Relaxed crystal structures

Cu12As4S13 (I-43m), relaxed in r2SCAN+rVV10:
{"group": "I-43m", "cell": {"a": 10.093}, "sites": [["Cu", "12d", 0.25, 0.5, 0], ["Cu", "12e", 0.2218, 0, 0], ["As", "8c", 0.2647, 0.2647, 0.2647], ["S", "24g", 0.1201, 0.1201, 0.3603], ["S", "2a", 0, 0, 0]]}
